Relaxed structures from a DFT study of interstitial H in amorphous In-Ga-Zn oxide (In:Ga:Zn = 2:3:1)

They can include metastable forms and reference structures, such as a clean host or a free molecule. Learned potentials proposed many of the starting structures, and made any amorphous part.

A periodic cell (Ga36HIn24O102Zn12, charge -1), relaxed in r2SCAN:
175
Lattice="12.983 0 0 0 12.983 0 0 0 12.983" pbc="T T T"
O 0.126 4.246 0.084
Ga 8.91 4.393 0.074
O 2.902 11.655 0.052
Ga 4.791 12.131 0.145
In 2.052 9.747 0.228
O 5.362 9.997 0.532
O 6.573 12.326 0.49
Ga 9.884 8.975 0.595
In 7.574 1.098 0.758
Ga 6.225 6.273 0.808
O 0.299 12.56 0.769
Ga 4.959 3.34 0.899
Zn 1.829 3.524 1.039
Ga 11.945 5.359 0.989
O 12.604 7.114 1.136
Zn 7.237 10.634 1.054
O 8.744 3.076 1.343
O 4.215 0.478 1.372
O 11.639 2.211 1.479
O 11.237 9.796 1.597
In 2.17 12.929 1.586
O 5.84 4.78 1.79
O 3.105 8.824 1.796
O 9.214 0.254 1.866
In 2.102 6.877 1.976
O 6.302 7.643 1.972
O 9.201 8.024 2.012
Ga 4.914 8.862 1.984
O 0.73 9.943 1.986
Zn 12.257 11.441 1.968
O 1.678 1.894 2.172
Ga 10.037 1.915 2.188
O 1.553 4.902 2.396
Ga 12.308 8.474 2.425
O 4.208 2.932 2.523
O 6.755 1.747 2.672
Ga 12.863 1.679 2.684
O 11.571 5.119 2.771
Ga 5.053 1.146 2.884
O 7.884 10.67 2.925
In 7.727 3.489 3.342
O 3.708 6.595 3.283
O 12.762 12.937 3.295
O 0.806 7.763 3.441
O 2.57 11.746 3.355
Ga 9.222 12.105 3.381
O 8.393 5.451 3.471
Ga 9.366 9.154 3.462
Ga 0.182 4.627 3.582
In 4.602 4.757 3.605
Zn 7.198 6.976 3.566
Ga 1.662 10.119 3.562
O 5.244 9.351 3.744
O 5.412 12.236 3.741
H 10.531 0.3 3.824
O 9.586 2.576 3.857
In 10.222 6.229 3.978
O 11.116 8.159 3.961
O 10.239 10.683 4.024
O 0.171 2.895 4.084
Ga 6.406 10.753 4.053
Zn 2.246 2.347 4.185
O 4.004 1.198 4.478
Ga 3.786 12.306 4.627
O 8.318 8.168 4.693
O 6.191 3.839 4.82
O 0.31 10.697 4.797
O 8.352 12.884 4.838
In 4.163 7.87 4.928
O 2.476 9.168 4.939
O 5.801 6.435 4.963
Ga 9.745 1.164 5.119
O 3.372 3.822 5.117
O 0.514 5.564 5.149
Ga 1.066 7.415 5.226
Zn 11.566 9.844 5.3
In 0.004 12.797 5.365
O 1.518 1.209 5.684
O 10.825 5.211 5.7
O 6.858 10.612 5.838
In 5.156 2.305 5.971
O 11.141 0.444 6.189
O 2.601 6.834 6.153
O 0.04 8.501 6.347
O 3.474 11.678 6.315
O 8.984 2.348 6.374
Ga 2.782 5.014 6.382
Ga 6.263 5.2 6.377
In 7.072 8.414 6.353
Ga 7.463 12.277 6.353
Ga 10.031 3.817 6.624
Ga 12.621 4.78 6.591
In 1.612 10.209 6.606
O 6.399 0.777 6.677
O 5.002 8.53 6.791
O 10.659 10.568 6.96
O 11.754 3.244 7.106
Ga 1.814 2.14 7.234
O 0.458 11.777 7.223
O 1.499 4.014 7.276
O 7.29 6.49 7.266
O 3.666 1.728 7.424
O 6.258 3.525 7.411
O 4.383 5.391 7.368
Ga 10.579 12.329 7.59
O 8.713 12.603 7.709
Ga 3.843 12.888 7.763
O 12.777 6.088 7.91
Ga 12.222 7.835 7.885
O 10.39 7.852 7.86
Zn 4.564 10.192 7.87
In 7.862 1.67 8.033
O 9.239 4.595 8.023
Zn 9.082 6.465 8.126
O 7.952 9.187 8.098
O 2.738 9.337 8.145
Ga 9.758 9.56 8.179
In 4.017 7.385 8.376
O 5.308 11.909 8.372
O 0.842 1.483 8.631
In 11.791 2.088 8.847
Ga 0.711 12.589 8.856
In 5.048 4.16 9.022
O 2.632 12.35 8.998
O 11.645 12.929 8.982
O 12.741 9.039 9.171
O 9.651 2.067 9.304
O 5.225 9.06 9.445
In 0.641 5.381 9.653
O 2.3 7.035 9.734
Ga 7.062 9.426 9.661
O 6.804 1.126 9.754
Zn 8.886 4.089 9.79
O 9.918 10.243 9.843
O 4.937 6.125 9.94
In 1.704 9.05 9.973
Ga 6.025 12.465 9.992
O 12.439 3.702 10.072
O 6.883 4.183 10.161
O 9.109 6.192 10.232
O 4.36 2.667 10.293
O 7.207 11.104 10.417
O 2.316 4.514 10.483
O 0.774 11.735 10.552
In 6.98 6.213 10.794
O 12.29 6.478 10.871
In 11.7 9.787 10.888
Zn 2.871 11.813 10.874
Zn 6.23 2.453 11.008
Ga 9.758 1.725 11.137
O 7.111 8.273 11.105
Ga 2.861 2.938 11.275
O 3.202 9.638 11.348
O 4.706 12.429 11.277
Ga 10.505 6.566 11.372
In 9.055 11.478 11.422
O 11.603 1.603 11.463
In 3.355 6.035 11.493
O 9.229 3.413 11.569
Ga 12.816 3.018 11.736
In 5.136 8.905 11.672
O 0.548 9.213 11.833
O 1.418 2.014 11.908
In 12.606 12.821 11.885
O 8.735 0.503 11.954
O 10.631 8.284 12.032
O 11.088 11.447 11.97
Zn 0.265 7.329 12.291
O 5.019 6.913 12.52
O 7.589 5.64 12.755
O 6.178 2.446 12.882
O 3.476 3.897 12.861
O 2.106 6.979 12.852
O 8.661 10.149 12.943
O 10.401 5.514 12.964

A periodic cell (Ga36HIn24O102Zn12, charge -1), relaxed in HSE06:
175
Lattice="12.983 0 0 0 12.983 0 0 0 12.983" pbc="T T T"
O 0.104 4.217 0.102
Ga 8.901 4.387 0.079
O 2.917 11.658 0.061
Ga 4.792 12.152 0.14
In 2.058 9.765 0.23
O 5.379 9.978 0.526
O 6.566 12.33 0.481
Ga 9.897 9.006 0.594
In 7.569 1.093 0.749
Ga 6.209 6.261 0.811
O 0.32 12.553 0.764
Ga 4.964 3.322 0.903
Zn 1.835 3.53 1.042
Ga 11.934 5.346 0.988
Zn 7.24 10.636 1.038
O 12.565 7.103 1.13
O 4.216 0.479 1.381
O 8.743 3.077 1.351
O 11.619 2.181 1.517
O 11.27 9.789 1.593
In 2.18 12.936 1.584
O 3.122 8.792 1.736
O 5.836 4.767 1.787
O 9.185 0.253 1.875
In 2.116 6.874 1.975
O 6.292 7.617 1.979
O 9.173 8.069 1.984
Ga 4.919 8.845 1.971
O 0.759 9.942 1.993
Zn 12.283 11.437 1.974
O 1.673 1.887 2.165
Ga 10.017 1.899 2.216
O 1.546 4.912 2.393
Ga 12.298 8.452 2.424
O 4.205 2.933 2.526
O 6.747 1.757 2.646
Ga 12.868 1.67 2.695
O 11.57 5.099 2.769
Ga 5.057 1.148 2.89
O 7.851 10.683 2.923
In 7.72 3.492 3.329
O 3.719 6.59 3.263
O 12.764 12.932 3.304
O 0.796 7.749 3.422
O 2.556 11.78 3.369
Ga 9.19 12.091 3.374
O 8.405 5.452 3.485
Ga 9.34 9.135 3.462
Ga 0.184 4.619 3.576
In 4.605 4.754 3.604
Zn 7.193 6.965 3.579
Ga 1.648 10.158 3.577
O 5.224 9.341 3.731
H 10.527 0.308 3.802
O 5.399 12.235 3.752
O 9.552 2.572 3.874
O 11.085 8.122 3.948
In 10.243 6.178 3.998
O 10.212 10.666 4.004
O 0.192 2.893 4.079
Ga 6.379 10.743 4.051
Zn 2.267 2.357 4.18
O 4.037 1.213 4.495
Ga 3.78 12.328 4.638
O 8.262 8.203 4.691
O 6.202 3.826 4.794
O 0.289 10.695 4.802
O 8.36 12.878 4.841
In 4.14 7.867 4.915
O 2.471 9.192 4.925
O 5.763 6.411 4.952
Ga 9.746 1.155 5.12
O 3.389 3.843 5.122
O 0.448 5.57 5.141
Ga 1.029 7.397 5.203
Zn 11.541 9.848 5.286
In 0.023 12.794 5.363
O 1.53 1.199 5.667
O 10.806 5.192 5.729
O 6.833 10.628 5.838
In 5.189 2.313 5.984
O 2.577 6.827 6.073
O 11.152 0.41 6.16
O 0.037 8.486 6.345
O 3.481 11.682 6.316
Ga 7.463 12.28 6.344
O 9.02 2.312 6.421
Ga 2.79 5.029 6.384
Ga 6.259 5.226 6.356
In 7.058 8.441 6.363
Ga 12.629 4.77 6.607
In 1.597 10.181 6.603
O 6.452 0.808 6.7
Ga 10.032 3.802 6.662
O 4.99 8.526 6.778
O 10.669 10.546 6.965
O 11.755 3.245 7.134
Ga 1.828 2.139 7.208
O 1.498 4.006 7.232
O 7.301 6.51 7.224
O 0.482 11.768 7.216
O 3.674 1.719 7.401
O 6.193 3.608 7.377
O 4.326 5.461 7.415
Ga 10.611 12.309 7.57
O 8.739 12.558 7.695
Zn 4.549 10.206 7.846
Ga 3.839 12.89 7.759
O 12.794 6.081 7.928
O 10.399 7.845 7.88
Ga 12.228 7.827 7.889
O 9.232 4.59 8.044
In 7.945 1.578 8.075
Zn 9.074 6.461 8.124
O 7.952 9.185 8.105
O 2.725 9.338 8.145
Ga 9.759 9.549 8.185
In 4.031 7.415 8.406
O 5.306 11.923 8.37
O 0.854 1.481 8.6
Ga 0.728 12.593 8.845
In 11.817 2.083 8.856
In 5.056 4.219 9.018
O 2.639 12.355 8.995
O 11.665 12.934 8.953
O 12.752 9.017 9.186
O 9.683 2.052 9.33
O 5.217 9.083 9.439
In 0.619 5.389 9.688
O 2.318 7.056 9.75
Ga 7.05 9.441 9.659
O 6.818 1.123 9.762
Zn 8.877 4.094 9.809
O 9.934 10.241 9.838
O 4.953 6.155 9.963
In 1.713 9.051 9.98
Ga 6.026 12.467 9.989
O 12.458 3.685 10.083
O 6.879 4.208 10.158
O 9.1 6.2 10.249
O 4.358 2.726 10.266
O 7.224 11.119 10.397
O 2.298 4.547 10.509
O 0.792 11.769 10.552
In 6.985 6.223 10.815
O 12.279 6.472 10.895
In 11.7 9.762 10.885
Zn 2.875 11.834 10.873
Zn 6.214 2.476 10.989
O 7.085 8.281 11.094
Ga 9.787 1.726 11.163
Ga 2.874 2.971 11.273
O 4.71 12.442 11.274
Ga 10.493 6.569 11.391
O 3.203 9.634 11.355
In 9.071 11.481 11.405
O 11.627 1.586 11.481
In 3.351 6.059 11.492
O 9.227 3.404 11.579
Ga 12.84 3.001 11.743
In 5.128 8.9 11.678
O 0.56 9.221 11.834
O 1.448 2.027 11.894
O 11.104 11.431 11.94
In 12.609 12.798 11.894
O 8.765 0.494 11.96
O 10.625 8.291 12.031
Zn 0.264 7.342 12.307
O 5.01 6.917 12.528
O 7.575 5.629 12.76
O 6.173 2.431 12.87
O 3.488 3.886 12.866
O 2.087 6.929 12.862
O 8.685 10.186 12.938
O 10.388 5.506 12.967

A periodic cell (Ga36HIn24O102Zn12, charge -1), relaxed in r2SCAN:
175
Lattice="12.983 0 0 0 12.983 0 0 0 12.983" pbc="T T T"
O 2.877 11.632 0.025
Ga 8.892 4.343 0.087
Ga 4.829 12.09 0.142
In 2.091 9.68 0.183
Ga 9.737 8.755 0.511
O 5.358 10.03 0.514
O 6.627 12.335 0.474
In 7.663 1.085 0.809
Ga 6.199 6.263 0.796
Ga 4.939 3.288 0.891
O 0.2 12.611 0.852
Zn 1.788 3.5 1.016
Ga 11.957 5.275 0.951
Zn 12.096 11.081 1.048
O 12.61 7.033 1.075
Zn 7.289 10.666 1.084
O 4.242 0.426 1.362
O 8.813 3.018 1.37
O 11.11 9.563 1.486
In 2.177 12.922 1.54
O 11.759 2.23 1.597
O 5.736 4.789 1.744
O 3.114 8.809 1.78
O 9.33 0.241 1.948
O 0.66 9.882 1.862
In 2.097 6.873 1.951
O 6.237 7.633 1.961
O 9.081 7.899 1.988
Ga 4.915 8.911 1.985
O 1.711 1.89 2.119
Ga 10.159 1.901 2.29
O 1.521 4.909 2.33
Ga 12.261 8.37 2.375
O 4.256 2.88 2.544
O 6.797 1.682 2.708
O 11.563 5.07 2.735
Ga 12.923 1.59 2.801
Ga 5.075 1.109 2.879
O 7.925 10.582 2.918
O 3.631 6.565 3.325
O 2.579 11.694 3.276
In 7.757 3.411 3.392
O 8.334 5.399 3.427
O 0.784 7.777 3.395
Ga 9.306 9.117 3.396
H 0.477 0.221 3.454
Zn 7.161 6.946 3.544
Ga 1.536 10.151 3.485
Ga 9.581 12.157 3.463
Ga 0.188 4.62 3.55
In 4.598 4.747 3.598
O 5.438 12.208 3.728
O 5.228 9.373 3.753
O 9.627 2.601 3.92
In 10.167 6.193 3.88
O 11.072 8.083 3.872
O 11.107 0.37 3.981
O 10.284 10.565 4
Ga 6.465 10.738 4.035
O 0.26 2.914 4.113
Zn 2.269 2.314 4.195
O 3.996 1.147 4.471
Ga 3.785 12.249 4.571
O 8.289 8.133 4.664
O 0.263 10.853 4.732
O 6.186 3.818 4.816
O 5.759 6.413 4.933
In 4.129 7.89 4.902
O 2.381 9.185 4.886
O 8.627 12.874 4.897
O 3.363 3.813 5.11
O 0.516 5.602 5.102
Ga 1.066 7.472 5.192
Ga 9.902 1.256 5.252
Zn 11.581 9.866 5.291
In 12.815 12.91 5.384
O 1.48 1.187 5.708
O 10.766 5.296 5.669
O 6.934 10.629 5.817
In 5.168 2.275 5.951
O 2.581 6.861 6.16
In 7.08 8.426 6.335
O 12.961 8.563 6.277
O 3.461 11.663 6.278
Ga 7.579 12.285 6.315
O 8.948 2.425 6.393
Ga 2.762 5.026 6.352
Ga 6.236 5.197 6.358
Ga 12.555 4.871 6.51
O 11.168 0.662 6.59
O 6.465 0.762 6.604
Ga 9.984 3.907 6.61
In 1.605 10.303 6.554
O 5 8.55 6.752
O 11.731 3.332 7.023
O 10.642 10.62 6.977
Ga 1.809 2.157 7.223
O 7.271 6.494 7.238
O 0.384 11.795 7.223
O 1.512 4.04 7.309
O 4.381 5.384 7.328
O 3.668 1.718 7.403
O 6.252 3.507 7.403
Ga 3.825 12.879 7.734
O 12.779 6.145 7.842
Ga 12.211 7.884 7.846
Ga 10.57 12.318 7.77
O 8.7 12.593 7.783
O 10.381 7.886 7.917
Zn 4.547 10.196 7.861
In 7.846 1.67 8.031
O 9.262 4.646 8.056
O 7.962 9.178 8.109
O 2.712 9.351 8.089
Zn 9.04 6.509 8.154
Ga 9.755 9.595 8.195
In 4.003 7.377 8.316
O 5.291 11.918 8.361
O 0.814 1.474 8.595
In 11.747 2.045 8.665
Ga 0.703 12.583 8.863
In 5.033 4.14 8.998
O 2.618 12.327 8.966
O 12.742 9.065 9.145
O 11.658 12.899 9.174
O 9.655 2.056 9.288
O 5.213 9.057 9.419
In 0.634 5.313 9.536
Ga 7.039 9.43 9.649
O 2.289 7.011 9.672
O 6.799 1.129 9.764
Zn 8.845 4.083 9.787
O 10.001 10.37 9.833
O 4.91 6.115 9.889
In 1.708 9.03 9.924
O 12.391 3.655 9.96
Ga 6.044 12.455 9.977
O 6.842 4.18 10.161
O 9.065 6.167 10.236
O 4.347 2.654 10.282
O 7.24 11.102 10.4
O 2.254 4.487 10.514
O 0.815 11.739 10.582
In 6.939 6.197 10.819
O 12.305 6.418 10.808
In 11.718 9.758 10.889
Zn 2.888 11.8 10.854
Zn 6.222 2.451 11.035
Ga 9.763 1.719 11.119
O 7.104 8.267 11.087
Ga 2.833 2.89 11.252
Ga 10.521 6.481 11.312
O 3.205 9.61 11.308
O 4.727 12.373 11.272
In 3.337 6.034 11.426
In 9.095 11.46 11.459
O 11.555 1.645 11.595
Ga 12.803 3.03 11.633
O 9.108 3.361 11.561
In 5.141 8.901 11.66
O 1.355 1.919 11.771
O 0.546 9.161 11.807
In 12.7 12.941 11.845
O 10.567 8.22 11.931
O 8.804 0.462 11.979
O 11.226 11.405 12.122
Zn 0.287 7.25 12.236
O 5.046 6.879 12.443
O 7.596 5.63 12.781
O 2.141 7.005 12.817
O 6.216 2.421 12.913
O 3.441 3.788 12.851
O 10.413 5.434 12.914
O 8.641 10.082 12.909
O 0.15 4.225 12.978

A periodic cell (Ga36HIn24O102Zn12, charge -1), relaxed in HSE06:
175
Lattice="12.983 0 0 0 12.983 0 0 0 12.983" pbc="T T T"
O 0.145 4.185 0.027
O 2.898 11.634 0.017
Ga 8.879 4.314 0.109
Ga 4.835 12.105 0.131
In 2.104 9.698 0.18
Ga 9.725 8.8 0.525
O 5.382 10.031 0.516
O 6.622 12.357 0.451
In 7.658 1.098 0.798
Ga 6.196 6.258 0.798
O 0.227 12.588 0.813
Ga 4.954 3.291 0.887
Ga 11.945 5.242 0.95
Zn 1.836 3.527 1.016
O 12.573 7 1.069
Zn 7.307 10.714 1.099
Zn 12.129 11.051 1.052
O 4.238 0.424 1.36
O 8.806 2.991 1.382
O 11.134 9.539 1.502
In 2.183 12.928 1.51
O 11.703 2.185 1.602
O 5.746 4.783 1.745
O 3.139 8.795 1.733
O 9.25 0.183 1.945
O 0.692 9.882 1.856
In 2.126 6.889 1.954
O 6.214 7.605 1.978
O 8.992 7.973 1.96
Ga 4.929 8.909 1.978
O 1.719 1.885 2.079
O 1.552 4.932 2.329
Ga 10.163 1.758 2.38
Ga 12.232 8.307 2.379
O 4.24 2.894 2.528
O 6.772 1.696 2.68
O 11.594 5.027 2.736
Ga 12.951 1.646 2.753
Ga 5.064 1.12 2.869
O 7.917 10.651 2.951
O 3.65 6.575 3.317
O 2.542 11.749 3.281
H 0.404 0.244 3.427
In 7.754 3.41 3.355
O 8.353 5.396 3.43
O 0.765 7.756 3.377
Ga 9.32 9.05 3.429
Ga 0.231 4.646 3.55
Ga 1.511 10.202 3.483
Ga 9.456 12.07 3.457
In 4.611 4.754 3.592
Zn 7.174 6.943 3.552
O 5.222 9.374 3.745
O 5.411 12.209 3.729
O 11.015 7.972 3.827
O 10.995 0.351 3.907
O 9.576 2.576 3.94
In 10.207 6.064 3.924
O 10.26 10.514 4.025
O 0.306 2.933 4.081
Ga 6.439 10.746 4.053
Zn 2.299 2.336 4.19
O 4.02 1.174 4.474
Ga 3.766 12.283 4.566
O 8.225 8.168 4.68
O 0.237 10.883 4.722
O 6.199 3.809 4.783
O 5.737 6.4 4.93
In 4.114 7.898 4.894
O 2.356 9.215 4.861
O 8.574 12.837 4.912
O 3.384 3.849 5.104
O 0.472 5.618 5.108
Ga 9.853 1.208 5.238
Ga 1.034 7.475 5.176
Zn 11.575 9.93 5.34
In 12.81 12.93 5.334
O 1.475 1.185 5.672
O 10.789 5.22 5.707
O 6.88 10.639 5.843
In 5.202 2.293 5.955
O 2.559 6.876 6.101
Ga 2.771 5.053 6.344
Ga 6.233 5.224 6.341
O 12.941 8.565 6.269
O 3.461 11.678 6.265
Ga 7.545 12.28 6.342
O 8.979 2.376 6.447
In 7.059 8.444 6.357
O 11.167 0.601 6.506
Ga 12.611 4.821 6.549
In 1.623 10.314 6.541
O 6.487 0.792 6.649
Ga 10.014 3.852 6.668
O 4.982 8.545 6.749
O 10.652 10.606 7.014
O 11.756 3.297 7.084
Ga 1.813 2.151 7.184
O 1.498 4.031 7.229
O 7.279 6.51 7.217
O 0.404 11.796 7.197
O 3.667 1.715 7.361
O 6.198 3.589 7.367
O 4.33 5.45 7.367
Ga 10.598 12.319 7.743
Ga 3.835 12.891 7.718
Ga 12.216 7.869 7.841
O 8.72 12.563 7.781
O 12.8 6.131 7.867
O 10.387 7.877 7.922
Zn 4.539 10.208 7.859
In 7.917 1.599 8.075
O 9.268 4.633 8.075
Zn 9.041 6.495 8.146
O 7.963 9.18 8.118
O 2.7 9.368 8.09
Ga 9.756 9.58 8.216
In 4.012 7.407 8.345
O 5.296 11.932 8.354
O 0.838 1.475 8.57
In 11.791 2.055 8.74
Ga 0.728 12.587 8.832
O 2.635 12.334 8.945
In 5.048 4.204 8.99
O 11.683 12.91 9.134
O 12.742 9.024 9.168
O 9.691 2.043 9.313
O 5.211 9.078 9.42
In 0.609 5.356 9.601
O 2.305 7.048 9.689
Ga 7.034 9.442 9.652
O 6.813 1.129 9.771
Zn 8.841 4.093 9.81
O 4.928 6.149 9.909
In 1.71 9.051 9.928
O 10.005 10.345 9.852
O 12.432 3.66 10.001
Ga 6.047 12.458 9.973
O 4.349 2.714 10.242
O 6.843 4.208 10.156
O 9.061 6.175 10.252
O 7.254 11.115 10.382
O 2.253 4.536 10.524
O 0.84 11.763 10.556
In 6.948 6.209 10.84
Zn 2.894 11.834 10.843
O 12.282 6.428 10.855
In 11.702 9.7 10.9
Zn 6.206 2.477 11.011
Ga 9.791 1.722 11.144
O 7.085 8.277 11.083
Ga 2.854 2.937 11.236
O 3.212 9.596 11.315
O 4.733 12.385 11.262
In 3.344 6.071 11.425
Ga 10.497 6.477 11.354
In 9.106 11.464 11.446
O 11.601 1.617 11.555
O 9.122 3.354 11.573
Ga 12.849 3 11.656
In 5.143 8.906 11.674
O 1.412 1.935 11.755
O 0.556 9.174 11.811
In 12.687 12.888 11.827
O 8.842 0.452 11.98
O 10.541 8.216 11.956
O 11.244 11.363 12.109
Zn 0.291 7.27 12.266
O 5.048 6.892 12.451
O 3.47 3.803 12.838
O 7.588 5.611 12.785
O 2.134 6.976 12.83
O 6.211 2.42 12.893
O 10.395 5.411 12.933
O 8.655 10.135 12.916

A periodic cell (Ga36HIn24O102Zn12, charge -1), relaxed in r2SCAN:
175
Lattice="12.983 0 0 0 12.983 0 0 0 12.983" pbc="T T T"
O 2.921 11.727 0.032
O 0.198 4.26 0.077
Ga 8.903 4.57 0.07
O 8.774 10.285 0.109
Ga 4.832 12.204 0.151
In 1.959 9.884 0.253
O 5.346 10.007 0.528
Ga 9.851 8.889 0.619
O 6.608 12.372 0.583
In 7.724 1.1 0.782
Ga 6.196 6.33 0.787
O 0.31 12.432 0.82
Ga 4.998 3.35 0.878
Ga 11.96 5.333 0.936
Zn 7.177 10.592 1.029
Zn 1.876 3.501 1.056
O 12.663 7.068 1.109
H 9.714 11.686 1.214
O 11.621 2.232 1.329
O 4.216 0.508 1.388
In 2.166 0.004 1.565
O 8.988 3.852 1.705
O 5.786 4.839 1.75
O 3.058 8.816 1.679
O 11.162 9.639 1.715
Ga 9.868 2.111 1.765
In 2.1 6.87 1.92
O 6.261 7.649 2.016
O 9.101 7.869 1.958
Ga 4.853 8.846 1.966
O 0.659 9.935 2.022
Zn 12.041 11.487 1.99
O 10.063 12.212 1.965
O 1.566 1.884 2.198
O 1.676 4.872 2.424
Ga 12.316 8.37 2.438
O 4.204 2.942 2.486
Ga 12.701 1.743 2.693
O 6.786 1.761 2.746
O 11.673 5.032 2.718
Ga 5.065 1.185 2.892
O 7.736 10.579 2.92
O 3.694 6.644 3.257
O 12.384 0.072 3.377
O 0.805 7.69 3.438
O 2.465 11.821 3.382
In 7.793 3.439 3.466
Ga 9.466 8.796 3.51
Ga 9.169 11.634 3.474
Ga 0.285 4.643 3.58
In 4.555 4.774 3.573
Zn 7.138 6.895 3.605
Ga 1.585 10.174 3.578
O 9.691 2.289 3.659
O 5.086 9.387 3.727
O 5.368 12.258 3.769
In 10.257 5.931 3.939
O 11.103 7.849 3.908
O 8.312 5.376 4.011
O 0.135 2.918 4.102
Ga 6.293 10.723 4.057
Zn 2.19 2.356 4.183
O 10.147 10.33 4.267
O 3.957 1.231 4.46
Ga 3.733 12.351 4.627
O 8.193 8.134 4.693
O 8.555 12.793 4.739
O 6.122 3.832 4.827
O 0.258 10.744 4.816
In 4.113 7.883 4.926
O 2.394 9.177 4.937
O 5.713 6.421 4.981
Ga 9.732 1.209 5.11
O 3.319 3.838 5.088
O 0.589 5.543 5.174
Ga 1.056 7.424 5.236
In 0.018 12.833 5.346
Zn 11.601 9.829 5.452
O 1.509 1.229 5.711
O 10.924 5.104 5.716
O 6.852 10.646 5.817
O 11.082 0.38 6.042
In 5.11 2.313 5.957
O 2.594 6.863 6.204
O 8.95 2.426 6.27
O 12.967 8.5 6.341
O 3.426 11.698 6.312
Ga 7.497 12.303 6.27
Ga 2.757 5.023 6.366
Ga 6.252 5.183 6.354
In 7.044 8.409 6.367
O 6.464 0.814 6.529
Ga 12.663 4.723 6.596
In 1.599 10.241 6.626
Ga 10.071 3.808 6.703
O 4.979 8.559 6.778
O 10.665 10.591 7.042
O 11.773 3.195 7.183
O 0.442 11.815 7.226
Ga 1.8 2.138 7.274
O 1.496 4.006 7.292
O 7.229 6.485 7.301
O 3.657 1.719 7.438
O 6.266 3.49 7.421
O 4.365 5.344 7.364
Ga 10.557 12.37 7.553
O 8.707 12.688 7.635
Ga 3.798 12.88 7.782
O 12.793 6.068 7.899
O 10.382 7.834 7.868
Ga 12.219 7.806 7.917
Zn 4.544 10.205 7.881
In 7.818 1.754 7.98
O 9.2 4.584 8.043
Zn 9.041 6.459 8.113
O 7.941 9.191 8.098
O 2.722 9.344 8.137
Ga 9.752 9.539 8.201
In 3.995 7.361 8.335
O 5.292 11.938 8.356
O 0.853 1.489 8.691
Ga 0.677 12.594 8.882
O 11.612 12.971 8.93
In 11.796 2.111 8.96
In 5.045 4.133 9.03
O 2.603 12.324 9.025
O 12.755 9.062 9.152
O 9.616 2.138 9.318
O 5.184 9.054 9.435
In 0.668 5.374 9.649
Ga 7.013 9.432 9.641
O 6.778 1.172 9.696
O 2.31 7.023 9.721
Zn 8.876 4.097 9.849
O 4.938 6.124 9.913
O 9.941 10.206 9.861
In 1.711 9.031 9.975
Ga 6.048 12.5 9.968
O 12.438 3.74 10.146
O 6.875 4.201 10.177
O 9.104 6.205 10.209
O 4.382 2.631 10.313
O 2.357 4.465 10.413
O 7.196 11.105 10.383
O 0.705 11.747 10.573
In 6.963 6.258 10.749
O 12.315 6.577 10.771
In 11.744 9.822 10.899
Zn 2.897 11.812 10.886
Zn 6.264 2.453 11.04
Ga 9.706 1.721 11.147
O 7.084 8.321 11.111
Ga 2.858 2.899 11.262
Ga 10.538 6.629 11.291
O 3.16 9.706 11.347
O 4.752 12.449 11.281
O 11.584 1.601 11.417
In 9.067 11.415 11.368
In 3.38 5.979 11.468
O 9.135 3.382 11.68
In 5.076 8.93 11.663
O 8.698 0.406 11.807
Ga 12.81 3.002 11.793
O 0.552 9.196 11.847
O 1.41 1.976 11.92
O 10.596 8.326 12.009
O 11.094 11.449 12.009
In 12.599 12.844 11.96
Zn 0.304 7.296 12.26
O 4.984 6.957 12.505
O 7.575 5.781 12.709
O 3.491 3.86 12.832
O 10.483 5.551 12.834
O 2.098 6.843 12.806
O 6.252 2.44 12.919
